Relaxed structures: Pnma Ru2Si(010) on Fm-3m Cs2ZrCl6(110)

2 cells of Ru2Si(010) on 1 of Cs2ZrCl6(110), with [001] along [1-10]; the film is strained by −1.2% and −1.9% in the plane and +1.8% along its normal. The learned potential PET-MAD placed the film on the substrate, for up to three pairs of terminations. DFT then relaxed up to 6 Å on each side of the interface, with the rest of the substrate held and the rest of the film rigid, and the same atoms of each slab alone.

The interface (30 Cl, 10 Cs, 48 Ru, 24 Si and 5 Zr atoms), relaxed in r2SCAN+rVV10:
117
Lattice="7.2954 0 0 0 10.3173 0 0 0 43.2" pbc="T T F"
Cl 5.493 0.005 6.554
Cl 1.792 10.313 6.55
Zr 7.294 0.001 8.2
Cl -0.001 2.478 8.278
Cl 7.291 7.84 8.277
Cs 3.649 2.443 8.383
Cs 3.65 7.871 8.37
Cl 1.71 10.316 10.031
Cl 5.577 10.315 10.032
Cl 1.916 5.163 10.171
Cl 5.38 5.152 10.173
Cs 0.002 2.556 11.921
Zr 3.648 5.16 11.95
Cs 0.004 7.764 11.921
Cl 3.641 2.687 11.962
Cl 3.649 7.633 11.96
Cl 1.898 5.159 13.693
Cl 5.397 5.159 13.693
Cl 1.75 0 13.841
Cl 5.546 0 13.841
Zr 0 0 15.591
Cl 0 2.475 15.591
Cs 3.648 2.579 15.591
Cs 3.648 7.738 15.591
Cl 0 7.843 15.591
Cl 1.75 0 17.34
Cl 5.546 0 17.34
Cl 1.898 5.159 17.489
Cl 5.397 5.159 17.489
Cs 0.023 2.595 19.216
Cl 3.647 2.686 19.234
Zr 3.65 5.15 19.226
Cs 0.017 7.752 19.249
Cl 3.655 7.621 19.253
Cl 5.68 0.064 20.891
Cl 5.391 5.134 21
Cl 1.862 5.151 20.965
Cl 1.728 0.054 21.099
Zr 7.223 0.016 22.811
Cs 3.537 2.755 22.915
Cs 3.581 7.535 22.879
Cl 7.235 7.876 23.003
Cl 0.004 2.446 23.233
Cl 5.058 0.02 24.025
Cl 1.958 10.204 24.381
Ru 4.937 0.195 26.51
Ru 7.172 2.746 26.543
Si 0.033 5.214 26.532
Ru 2.184 1.048 26.608
Si 4.758 2.666 26.573
Ru 4.888 5.28 26.568
Si 4.809 7.772 26.586
Ru 7.263 7.825 26.579
Ru 2.651 8.745 26.589
Si 7.29 0.077 26.731
Ru 2.597 3.634 26.658
Ru 2.209 6.174 26.661
Si 1.206 2.106 28.54
Si 3.606 9.839 28.506
Ru 3.696 1.913 28.589
Ru 5.795 3.694 28.642
Ru 1.071 4.517 28.594
Si 3.587 4.678 28.577
Ru 6.309 6.266 28.644
Ru 3.705 7.095 28.595
Si 1.217 7.248 28.585
Ru 5.797 8.852 28.623
Ru 1.129 9.645 28.621
Ru 6.296 1.128 28.674
Si 7.177 0.056 30.648
Ru 4.707 0.206 30.621
Ru 2.122 1.008 30.624
Si 4.92 2.643 30.64
Ru 0.087 2.793 30.627
Ru 2.674 3.583 30.618
Si 7.17 5.213 30.648
Ru 4.71 5.376 30.627
Ru 2.123 6.164 30.624
Si 4.926 7.796 30.64
Ru 0.078 7.956 30.629
Ru 2.688 8.747 30.63
Ru 3.739 1.898 32.649
Ru 3.739 7.057 32.649
Ru 6.339 1.137 32.671
Si 1.275 2.085 32.651
Ru 5.758 3.715 32.678
Ru 1.066 4.479 32.651
Si 3.526 4.66 32.658
Ru 6.339 6.295 32.671
Si 1.275 7.244 32.651
Ru 5.758 8.874 32.678
Ru 1.066 9.638 32.651
Si 3.526 9.819 32.658
Ru 2.142 0.998 34.639
Ru 2.66 3.577 34.64
Ru 2.142 6.157 34.639
Ru 2.66 8.735 34.64
Si 7.255 0.027 34.722
Ru 4.758 0.208 34.712
Si 4.844 2.606 34.72
Ru 0.049 2.786 34.711
Si 7.255 5.186 34.722
Ru 4.758 5.366 34.712
Si 4.844 7.765 34.72
Ru 0.049 7.944 34.711
Ru 5.821 3.671 36.647
Ru 5.821 8.83 36.647
Ru 6.277 1.093 36.651
Ru 3.585 1.979 36.722
Si 1.16 2.063 36.713
Ru 1.216 4.552 36.725
Si 3.644 4.651 36.712
Ru 6.277 6.252 36.651
Ru 3.585 7.138 36.722
Si 1.16 7.221 36.713
Ru 1.216 9.71 36.725
Si 3.644 9.809 36.712

The strained slab of Pnma Ru2Si(010) alone (48 Ru and 24 Si atoms), relaxed in r2SCAN+rVV10:
72
Lattice="7.2954 0 0 0 10.3173 0 0 0 24" pbc="T T F"
Si 0.041 0.075 6.902
Ru 4.883 0.151 6.934
Si 4.778 2.653 6.902
Ru 7.231 2.731 6.934
Si 0.041 5.234 6.902
Ru 4.883 5.311 6.934
Si 4.778 7.812 6.902
Ru 7.23 7.89 6.934
Ru 2.209 1.064 7.01
Ru 2.61 3.643 7.01
Ru 2.209 6.222 7.01
Ru 2.61 8.801 7.01
Ru 3.724 1.944 8.949
Si 1.22 2.112 8.937
Ru 1.095 4.522 8.948
Si 3.599 4.693 8.937
Ru 3.724 7.103 8.949
Si 1.22 7.271 8.937
Ru 1.095 9.681 8.948
Si 3.599 9.851 8.937
Ru 6.317 1.115 8.995
Ru 5.797 3.694 8.995
Ru 6.317 6.273 8.995
Ru 5.797 8.852 8.995
Si 7.188 0.075 11.002
Ru 4.729 0.23 10.988
Ru 2.133 1.021 10.977
Si 4.928 2.655 11.003
Ru 0.088 2.811 10.986
Ru 2.686 3.6 10.979
Si 7.188 5.234 11.002
Ru 4.729 5.389 10.988
Ru 2.134 6.179 10.977
Si 4.928 7.813 11.003
Ru 0.088 7.97 10.986
Ru 2.686 8.759 10.979
Ru 6.348 1.156 13.03
Ru 3.747 1.917 13.008
Si 1.283 2.104 13.009
Ru 5.766 3.735 13.036
Ru 1.075 4.498 13.009
Si 3.534 4.679 13.016
Ru 6.348 6.315 13.03
Ru 3.747 7.076 13.008
Si 1.283 7.263 13.009
Ru 5.766 8.893 13.036
Ru 1.075 9.657 13.009
Si 3.534 9.838 13.016
Ru 2.151 1.017 14.998
Ru 2.668 3.596 14.998
Ru 2.151 6.176 14.998
Ru 2.668 8.754 14.998
Si 7.263 0.046 15.08
Ru 4.766 0.227 15.07
Si 4.852 2.625 15.079
Ru 0.058 2.805 15.07
Si 7.263 5.205 15.08
Ru 4.766 5.386 15.07
Si 4.852 7.784 15.079
Ru 0.058 7.963 15.07
Ru 6.285 1.113 17.01
Ru 5.829 3.691 17.006
Ru 6.285 6.271 17.01
Ru 5.829 8.849 17.006
Ru 3.593 1.998 17.081
Si 1.168 2.082 17.071
Ru 1.224 4.571 17.083
Si 3.652 4.67 17.071
Si 1.168 7.24 17.071
Ru 3.593 7.157 17.081
Ru 1.224 9.729 17.083
Si 3.652 9.829 17.071
